Relaxed surfaces of CsSn2Ni10Te4 (P4/mmm)

Miller indices refer to the conventional cell with roughly a = 5.4 Å, c = 12.1 Å. A slab's termination, or an adsorbate's site, needn't be the most stable one. Unless it was free, the lattice is the bulk crystal's, which may come from another functional.

A (001) slab (2 Cs, 20 Ni, 4 Sn and 8 Te atoms, net moment 1.3 μB), relaxed in r2SCAN+rVV10:
34
Lattice="7.5594 0 0 0 7.5594 0 0 0 28.4953" pbc="T T F"
Cs 0 0 8.503
Te 1.92 1.92 10.884
Te 5.639 1.92 10.884
Te 1.92 5.639 10.884
Te 5.639 5.639 10.884
Ni 1.891 0 12.469
Ni 5.668 0 12.469
Ni 0 1.891 12.469
Ni 3.78 1.892 12.51
Ni 1.892 3.78 12.51
Ni 5.667 3.78 12.51
Ni 0 5.668 12.469
Ni 3.78 5.667 12.51
Sn 0 0 14.221
Sn 3.78 0 14.248
Ni 1.89 1.89 14.248
Ni 5.67 1.89 14.248
Sn 0 3.78 14.248
Ni 1.89 5.67 14.248
Ni 5.67 5.67 14.248
Sn 3.78 3.78 14.274
Ni 1.887 0 15.985
Ni 5.672 0 15.985
Ni 0 1.887 15.985
Ni 3.78 1.888 16.026
Ni 1.888 3.78 16.026
Ni 5.671 3.78 16.026
Ni 0 5.672 15.985
Ni 3.78 5.671 16.026
Te 1.859 1.859 17.611
Te 5.7 1.859 17.611
Te 1.859 5.7 17.611
Te 5.7 5.7 17.611
Cs 3.78 3.78 19.993

A (101) slab (3 Cs, 30 Ni, 6 Sn and 12 Te atoms), relaxed in r2SCAN+rVV10 with the first 22 atoms held:
51
Lattice="5.3453 0 0 0 13.2421 0 0 0 30.5372" pbc="T T F"
Ni 1.336 12.151 12.566
Ni 4.009 12.151 12.566
Cs 0 3.385 13.08
Ni 0 10.006 13.08
Sn 2.673 10.006 13.08
Ni 1.336 7.86 13.595
Ni 4.009 7.86 13.595
Te 2.673 5.85 14.168
Te 0 13.083 14.438
Ni 1.336 11.072 15.012
Ni 4.009 11.072 15.012
Sn 0 8.927 15.526
Ni 2.673 8.927 15.526
Ni 1.336 6.781 16.039
Ni 4.009 6.781 16.039
Te 0 4.771 16.613
Te 2.673 12.004 16.883
Ni 1.336 9.994 17.457
Ni 4.009 9.994 17.457
Cs 0 1.227 17.971
Ni 0 7.848 17.971
Sn 2.673 7.848 17.971
Sn 2.673 12.083 8.102
Cs 0 5.529 8.279
Ni 0 12.229 8.327
Ni 1.246 10.104 8.743
Ni 4.099 10.104 8.743
Te 0 1.537 8.791
Te 2.673 8.132 9.07
Ni 1.39 13.208 10.119
Ni 3.955 13.208 10.119
Sn 0 11.099 10.676
Ni 2.673 11.072 10.688
Ni 1.352 8.927 11.108
Ni 3.993 8.927 11.108
Te 0 6.94 11.725
Te 2.673 0.936 11.973
Ni 1.372 5.652 18.461
Ni 3.973 5.652 18.461
Te 0 10.881 19.405
Te 2.673 3.721 19.496
Ni 1.369 8.91 19.93
Ni 3.976 8.91 19.93
Sn 0 6.791 20.277
Ni 2.673 6.776 20.298
Ni 1.406 4.924 21.251
Ni 3.939 4.924 21.251
Te 2.673 9.276 22.067
Ni 1.419 7.154 22.334
Ni 3.926 7.154 22.334
Te 0 5.326 23.287

A (112) slab (4 Cs, 40 Ni, 8 Sn and 16 Te atoms, net moment 1.3 μB), relaxed in r2SCAN+rVV10 with the first 27 atoms held:
68
Lattice="7.5594 0 0 0 14.2803 0 0 0 30.3132" pbc="T T F"
Ni 1.89 9.767 12.503
Ni 5.669 9.767 12.503
Ni 1.89 7.277 13.177
Ni 5.67 7.277 13.177
Ni 1.889 4.787 13.851
Ni 5.67 4.787 13.851
Ni 0 8.767 14.107
Ni 3.78 8.767 14.106
Te 1.89 2.423 14.603
Te 5.67 2.423 14.603
Sn 0 6.277 14.78
Sn 3.78 6.277 14.78
Cs 3.78 13.417 14.78
Te 1.89 10.131 14.957
Te 5.67 10.131 14.957
Ni 0 3.787 15.454
Ni 3.78 3.787 15.455
Ni 1.889 7.767 15.71
Ni 5.67 7.767 15.71
Ni 1.89 5.277 16.384
Ni 5.67 5.277 16.384
Ni 1.89 2.787 17.058
Ni 5.669 2.787 17.058
Ni 0 6.766 17.313
Ni 3.78 6.766 17.314
Te 1.89 0.422 17.81
Te 5.67 0.422 17.81
Cs 3.78 4.305 8.11
Te 1.781 7.387 8.092
Te 5.779 7.387 8.092
Ni 0 8.648 9.124
Ni 3.78 8.111 9.179
Ni 1.972 9.352 10.143
Ni 5.587 9.352 10.143
Te 1.91 11.869 10.376
Te 5.649 11.869 10.376
Ni 1.92 6.806 10.568
Ni 5.64 6.806 10.568
Ni 0 10.627 11.174
Te 1.875 4.434 11.337
Te 5.684 4.434 11.337
Ni 3.78 10.714 11.381
Cs 0 0.832 11.609
Sn 0 8.172 11.573
Sn 3.78 8.196 11.64
Ni 3.78 5.733 12.257
Ni 0 5.754 12.258
Sn 0 4.307 17.966
Sn 3.78 4.311 17.969
Te 1.902 8.122 18.186
Te 5.657 8.122 18.186
Cs 0 11.407 18.29
Ni 0 1.811 18.669
Ni 3.78 1.813 18.661
Ni 1.886 5.793 18.962
Ni 5.673 5.793 18.962
Ni 1.89 3.346 19.437
Ni 5.67 3.346 19.437
Ni 1.892 1.097 20.17
Ni 5.668 1.097 20.17
Ni 0 4.626 20.528
Ni 3.78 4.629 20.529
Sn 3.78 2.056 21.347
Sn 0 2.041 21.354
Te 1.89 5.946 21.463
Te 5.67 5.946 21.463
Ni 1.886 3.514 21.78
Ni 5.674 3.514 21.78

A (111) slab (3 Cs, 30 Ni, 6 Sn and 12 Te atoms, net moment 2.9 μB), relaxed in r2SCAN+rVV10 with the first 21 atoms held:
51
Lattice="7.5594 0 0 3.7797 12.6912 0 0 0 26.925" pbc="T T F"
Ni 5.669 12.116 11.519
Ni 9.45 12.116 11.519
Te 5.67 6.666 11.798
Te 9.449 6.666 11.798
Ni 3.78 8.201 12.276
Ni 7.559 8.201 12.277
Cs 7.559 3.531 12.8
Ni 5.67 9.877 12.8
Ni 9.449 9.877 12.8
Ni 3.78 11.553 13.322
Ni 7.559 11.553 13.323
Te 1.89 0.396 13.801
Te 5.67 0.396 13.801
Ni 5.67 7.638 14.081
Ni 9.449 7.638 14.081
Sn 3.78 9.314 14.604
Sn 7.559 9.314 14.604
Ni 5.67 10.99 15.127
Ni 9.449 10.99 15.127
Te 1.89 5.541 15.406
Te 5.67 5.541 15.406
Te 5.607 8.488 7.867
Te 9.512 8.488 7.867
Ni 3.78 9.856 8.656
Cs 3.78 5.084 8.822
Ni 7.559 9.455 8.818
Ni 5.752 10.974 9.341
Ni 9.367 10.974 9.341
Ni 3.78 12.317 9.484
Te 1.829 1.21 9.687
Te 5.731 1.21 9.687
Ni 7.559 12.519 9.803
Ni 5.657 8.728 10.411
Ni 9.462 8.728 10.411
Sn 3.78 10.402 11.07
Sn 7.559 10.391 11.104
Ni 3.78 7.087 15.917
Ni 7.559 7.084 15.908
Ni 5.672 8.76 16.255
Ni 9.447 8.76 16.255
Cs 3.78 2.332 16.661
Ni 3.78 10.242 16.998
Ni 7.559 10.263 16.996
Ni 5.67 6.774 17.536
Ni 9.449 6.774 17.536
Te 5.657 11.762 17.544
Te 9.462 11.762 17.544
Sn 3.78 7.96 18.481
Sn 7.559 7.971 18.464
Ni 5.668 9.49 18.487
Ni 9.451 9.49 18.487

A (212) slab (5 Cs, 50 Ni, 10 Sn and 20 Te atoms, net moment 4.9 μB), relaxed in r2SCAN+rVV10 with the first 25 atoms held:
85
Lattice="11.9525 0 0 2.3905 13.0245 0 0 0 27.7436" pbc="T T F"
Te 5.976 7.516 12.637
Ni 4.184 5.801 12.671
Ni 10.16 5.801 12.672
Ni 0.597 2.096 12.849
Ni 6.573 2.096 12.848
Ni 2.39 3.949 12.76
Sn 8.367 3.949 12.76
Te 10.757 0.382 12.883
Te 9.562 7.955 13.749
Ni 1.792 6.24 13.783
Ni 7.769 6.24 13.784
Ni 5.976 4.387 13.872
Sn 11.952 4.387 13.872
Cs 7.171 10.9 13.872
Te 2.39 0.82 13.995
Ni 4.184 2.535 13.96
Ni 10.16 2.535 13.961
Ni 5.379 6.679 14.895
Ni 11.355 6.679 14.895
Te 13.148 8.393 14.861
Sn 3.586 4.826 14.984
Ni 9.562 4.826 14.984
Te 5.976 1.259 15.106
Ni 1.792 2.974 15.072
Ni 7.769 2.974 15.073
Te 3.145 4.869 8.024
Te 5.545 1.89 8.086
Ni 7.443 3.479 8.483
Cs 4.58 8.628 8.971
Te 7.241 5.911 9.062
Sn 9.554 2.375 9.287
Ni 5.329 4.388 9.29
Ni 1.153 5.646 9.292
Ni 3.585 2.753 9.427
Ni 7.417 1.181 9.509
Ni 11.308 4.075 9.58
Te 3.032 12.37 9.6
Ni 2.771 0.554 9.851
Te 10.811 6.427 10.204
Sn 1.314 2.877 10.43
Ni 8.983 4.73 10.359
Ni 5.131 1.259 10.533
Ni 3.035 4.918 10.557
Ni 11.335 1.298 10.66
Ni 7.115 3.139 10.732
Cs 12.059 10.226 11.105
Ni 6.616 5.431 11.507
Te 2.326 7.051 11.518
Ni 12.542 5.218 11.601
Te 9.367 12.959 11.558
Ni 8.893 1.597 11.701
Ni 10.702 3.429 11.741
Sn 4.811 3.547 11.668
Ni 3.077 1.696 11.819
Ni 8.939 7.175 15.997
Sn 7.217 5.241 16.066
Ni 1.21 5.272 16.064
Ni 2.956 7.073 16.112
Te 9.565 1.696 16.223
Ni 5.373 3.373 16.216
Ni 11.369 3.386 16.173
Te 4.767 8.784 16.219
Cs 2.297 11.65 16.551
Ni 4.881 5.641 17.048
Sn 10.758 5.712 17.115
Ni 6.654 7.489 17.146
Ni 12.557 7.611 17.094
Ni 8.974 3.811 17.326
Ni 2.987 3.983 17.339
Te 8.324 9.286 17.293
Te 1.229 2.239 17.423
Ni 10.22 8.028 18.015
Ni 8.462 6.107 18.262
Ni 4.354 7.523 18.283
Ni 6.639 4.383 18.379
Ni 12.503 4.397 18.366
Te 4.76 2.792 18.629
Sn 2.271 6.207 18.55
Cs 9.631 12.82 18.641
Te 12.114 9.161 19.071
Ni 11.899 6.662 19.249
Ni 4.39 5.134 19.254
Ni 10.448 4.844 19.388
Sn 6.359 6.675 19.564
Te 8.469 3.571 19.8

A (210) slab (5 Cs, 50 Ni, 10 Sn and 20 Te atoms, net moment 5.5 μB), relaxed in r2SCAN+rVV10 with the first 30 atoms held:
85
Lattice="11.9525 0 0 0 12.1153 0 0 0 28.3332" pbc="T T F"
Sn 1.195 0 12.374
Ni 7.171 0 12.374
Te 7.171 3.363 12.374
Te 7.171 8.752 12.374
Ni 2.989 1.756 12.972
Ni 8.965 1.756 12.971
Ni 2.989 10.36 12.972
Ni 8.965 10.36 12.971
Sn 4.781 0 13.569
Ni 10.757 0 13.569
Te 10.757 3.363 13.569
Cs 4.781 6.058 13.569
Te 10.757 8.752 13.569
Ni 0.597 1.756 14.167
Ni 6.573 1.756 14.167
Ni 0.597 10.36 14.167
Ni 6.573 10.36 14.167
Ni 2.39 0 14.764
Sn 8.367 0 14.764
Te 2.39 3.363 14.764
Te 2.39 8.752 14.764
Ni 4.184 1.756 15.361
Ni 10.16 1.756 15.362
Ni 4.184 10.36 15.361
Ni 10.16 10.36 15.362
Sn 0 0 15.96
Ni 5.976 0 15.96
Te 5.976 3.363 15.96
Cs 0 6.058 15.96
Te 5.976 8.752 15.96
Te 8.243 2.301 8.153
Te 8.016 9.713 8.159
Ni 0.269 1.625 8.464
Cs 2.448 6.094 8.548
Sn 2.067 12.099 8.572
Ni 8.411 12.084 8.919
Ni 4.013 10.859 9.405
Ni 4.004 1.333 9.517
Ni 10.149 1.815 9.576
Ni 5.955 9.461 9.557
Ni 10.002 10.248 9.579
Sn 6.086 0.023 9.843
Te 0.016 8.902 9.757
Te 11.908 3.502 9.965
Ni 11.878 12.029 10.087
Cs 9.086 6.188 10.225
Ni 1.703 1.749 10.539
Ni 1.791 10.411 10.548
Ni 7.786 1.787 10.591
Ni 7.831 10.374 10.688
Te 3.726 8.846 10.822
Te 3.62 3.262 10.987
Sn 9.579 0.012 11.229
Ni 3.502 -0.001 11.321
Ni 5.408 1.706 11.731
Ni 11.384 1.787 11.785
Ni 11.382 10.303 11.788
Ni 5.391 10.428 11.788
Ni 7.765 1.694 16.549
Ni 1.766 1.814 16.54
Ni 1.766 10.323 16.558
Ni 7.743 10.411 16.599
Ni 9.646 0 17.013
Sn 3.573 12.104 17.102
Te 9.539 8.868 17.34
Te 9.426 3.277 17.525
Ni 5.325 1.741 17.641
Ni 5.366 10.328 17.745
Ni 11.362 1.716 17.772
Ni 11.458 10.374 17.802
Ni 1.283 0.1 18.244
Te 1.254 8.641 18.424
Sn 7.072 12.088 18.491
Te 1.193 3.22 18.554
Ni 3.16 1.879 18.745
Cs 4.469 6.058 18.71
Ni 7.184 2.644 18.781
Ni 3.016 10.311 18.764
Ni 9.156 10.783 18.82
Ni 9.14 1.264 18.919
Ni 4.745 0.038 19.411
Sn 11.088 0.041 19.752
Ni 0.947 10.537 19.892
Te 5.136 2.388 20.192
Te 4.919 9.836 20.198

A (211) slab (5 Cs, 50 Ni, 10 Sn and 20 Te atoms, net moment 0.4 μB), relaxed in r2SCAN+rVV10 with the first 34 atoms held:
85
Lattice="11.9525 0 0 -4.781 12.3489 0 0 0 28.7575" pbc="T T F"
Ni 0.597 12.13 12.113
Ni 6.573 12.13 12.112
Sn 1.195 1.62 12.359
Ni 7.171 1.62 12.359
Cs 4.781 7.794 12.359
Ni 2.989 3.458 12.606
Ni 8.965 3.458 12.605
Te -1.195 5.151 12.881
Te 2.39 10.669 13.01
Ni 2.989 0.013 13.285
Ni 8.965 0.013 13.285
Sn 4.781 1.851 13.532
Ni 10.757 1.851 13.532
Ni 0.597 3.689 13.779
Ni 6.573 3.689 13.778
Te 2.39 5.382 14.053
Te 5.976 10.9 14.183
Ni 0.597 0.244 14.458
Ni 6.573 0.244 14.458
Ni 2.39 2.082 14.704
Sn 8.367 2.082 14.704
Cs 0 8.257 14.704
Ni 4.184 3.921 14.95
Ni 10.16 3.921 14.951
Te 5.976 5.613 15.226
Te -2.39 11.132 15.355
Ni 4.184 0.475 15.63
Ni 10.16 0.476 15.631
Sn 0 2.314 15.877
Ni 5.976 2.314 15.877
Ni 1.792 4.152 16.123
Ni 7.769 4.152 16.124
Te 9.562 5.845 16.398
Te 1.195 11.363 16.528
Te 8.307 3.176 7.822
Te 0.521 2.599 8.29
Te 3.264 10.882 8.697
Ni 8.33 0.969 8.945
Ni 10.237 2.724 9.232
Cs -1.662 6.237 9.26
Ni 3.899 2.379 9.357
Sn 6.033 1.215 9.896
Ni -0.748 12.113 9.91
Te 7.323 10.68 10.045
Ni 5.17 11.645 9.976
Ni -0.026 1.04 10.115
Ni 1.724 2.966 10.346
Ni 7.831 3.041 10.27
Te 3.539 4.596 10.383
Ni 2.915 11.904 10.957
Ni -2.892 12.004 11.005
Sn 9.548 1.395 11.233
Ni 3.557 1.442 11.387
Ni -0.589 3.208 11.424
Ni 5.384 3.231 11.397
Te 7.179 4.933 11.671
Te -1.157 10.416 11.666
Ni 1.809 0.68 16.837
Ni 7.804 0.655 16.769
Ni 9.603 2.531 16.971
Sn 3.631 2.551 17.038
Ni 5.369 4.436 17.291
Ni -0.602 4.353 17.362
Cs 7.173 8.645 17.438
Te 1.223 6.061 17.787
Te 4.848 11.703 17.829
Ni 5.327 0.897 17.991
Ni 11.389 1.088 18.078
Sn 7.115 2.71 18.076
Ni 1.284 2.769 18.053
Ni 8.945 4.452 18.362
Ni 3.082 4.59 18.462
Ni 8.975 1.364 19.064
Te -3.501 12.064 19.145
Ni 3.121 1.333 19.206
Te 5.095 5.798 19.402
Ni 4.887 3.116 19.463
Ni 0.733 4.454 19.567
Sn 10.582 3.134 19.656
Cs 2.159 9.655 19.739
Ni 7.07 4.451 19.805
Ni 0.748 1.899 20.137
Te 5.268 0.779 20.513
Ni 7.277 2.208 20.464
Sn 2.681 3.377 20.706

A (110) slab (3 Cs, 30 Ni, 6 Sn and 12 Te atoms, net moment 2.6 μB), relaxed in r2SCAN+rVV10 with the first 17 atoms held:
51
Lattice="7.5594 0 0 0 12.1153 0 0 0 25.8298" pbc="T T F"
Ni 1.89 0 11.97
Ni 5.67 0 11.97
Ni 0 1.756 11.97
Ni 3.78 1.756 11.971
Te 1.89 3.363 11.97
Te 5.67 3.363 11.97
Te 1.89 8.752 11.97
Te 5.67 8.752 11.97
Ni 0 10.36 11.97
Ni 3.78 10.36 11.971
Sn 0 0 13.86
Sn 3.78 0 13.86
Ni 1.89 1.756 13.86
Ni 5.669 1.756 13.86
Cs 3.78 6.058 13.86
Ni 1.89 10.36 13.86
Ni 5.669 10.36 13.86
Te 1.821 2.819 7.709
Te 5.739 2.819 7.709
Te 1.821 9.296 7.709
Te 5.739 9.296 7.709
Ni 0 1.275 8.042
Ni 0 10.84 8.042
Ni 1.988 0 8.337
Ni 5.571 0 8.337
Ni 3.78 1.638 8.345
Ni 3.78 10.478 8.345
Cs 0 6.058 9.427
Ni 1.872 1.804 10.047
Ni 5.687 1.804 10.047
Ni 1.872 10.312 10.047
Ni 5.687 10.312 10.047
Sn 0 0 10.164
Sn 3.78 0 10.202
Ni 1.891 0 15.598
Ni 5.669 0 15.598
Ni 0 1.661 15.839
Ni 3.78 1.666 15.834
Ni 3.78 10.45 15.834
Ni 0 10.454 15.839
Te 1.89 3.288 15.893
Te 5.669 3.288 15.893
Te 1.89 8.827 15.893
Te 5.669 8.827 15.893
Ni 1.888 1.415 17.482
Ni 5.671 1.415 17.482
Ni 1.888 10.7 17.482
Ni 5.671 10.7 17.482
Cs 0 6.058 17.793
Sn 0 0 18.02
Sn 3.78 0 18.001
